Relaxed crystal structures

La2Zn5Ga3 (Ibam), relaxed in r2SCAN:
{"group": "Ibam", "cell": {"a": 10.517, "b": 12.163, "c": 6.074}, "sites": [["La", "8j", 0.2474, 0.3759, 0], ["Zn", "4a", 0, 0, 0.25], ["Zn", "8g", 0, 0.2459, 0.25], ["Zn", "8j", 0.128, 0.6272, 0], ["Ga", "4b", 0.5, 0, 0.25], ["Ga", "8j", 0.1357, 0.1255, 0]]}

NiZnGa (P42/mmc), relaxed in r2SCAN:
{"group": "P4_2/mmc", "cell": {"a": 4.138, "c": 5.164}, "sites": [["Ni", "2e", 0, 0, 0.25], ["Zn", "2c", 0, 0.5, 0], ["Ga", "2d", 0, 0.5, 0.5]]}

NiZnGa (P63/mmc), relaxed in r2SCAN:
{"group": "P6_3/mmc", "cell": {"a": 4.17, "c": 5.064}, "sites": [["Ni", "2c", "1/3", "2/3", 0.25], ["Zn", "2a", 0, 0, 0], ["Ga", "2d", "1/3", "2/3", 0.75]]}

MgZnGa2 (Pnma), relaxed in r2SCAN:
{"group": "Pnma", "cell": {"a": 6.714, "b": 4.106, "c": 10.016}, "sites": [["Mg", "4c", 0.24, 0.25, 0.1801], ["Zn", "4c", 0.0579, 0.25, 0.9109], ["Ga", "4c", 0.2031, 0.25, 0.4706], ["Ga", "4c", 0.4512, 0.25, 0.8347]]}

MgZnGa2 (P4/mmm), relaxed in r2SCAN:
{"group": "P4/mmm", "cell": {"a": 4.071, "c": 4.078}, "sites": [["Mg", "1a", 0, 0, 0], ["Zn", "1c", 0.5, 0.5, 0], ["Ga", "2e", 0, 0.5, 0.5]]}

Ba5Zn3Ga2Pb (P-6m2), relaxed in r2SCAN:
{"group": "P-6m2", "cell": {"a": 6.139, "c": 10.691}, "sites": [["Ba", "1a", 0, 0, 0], ["Ba", "2h", "1/3", "2/3", 0.3327], ["Ba", "2i", "2/3", "1/3", 0.2062], ["Zn", "3k", 0.809, 0.191, 0.5], ["Ga", "2g", 0, 0, 0.3495], ["Pb", "1c", "1/3", "2/3", 0]]}

Cu3Zn4Ga (P-6m2), relaxed in r2SCAN:
{"group": "P-6m2", "cell": {"a": 5.346, "c": 4.204}, "sites": [["Ga", "1a", 0, 0, 0], ["Cu", "3j", 0.4991, 0.5009, 0], ["Zn", "1d", "1/3", "2/3", 0.5], ["Zn", "3k", 0.8278, 0.1722, 0.5]]}
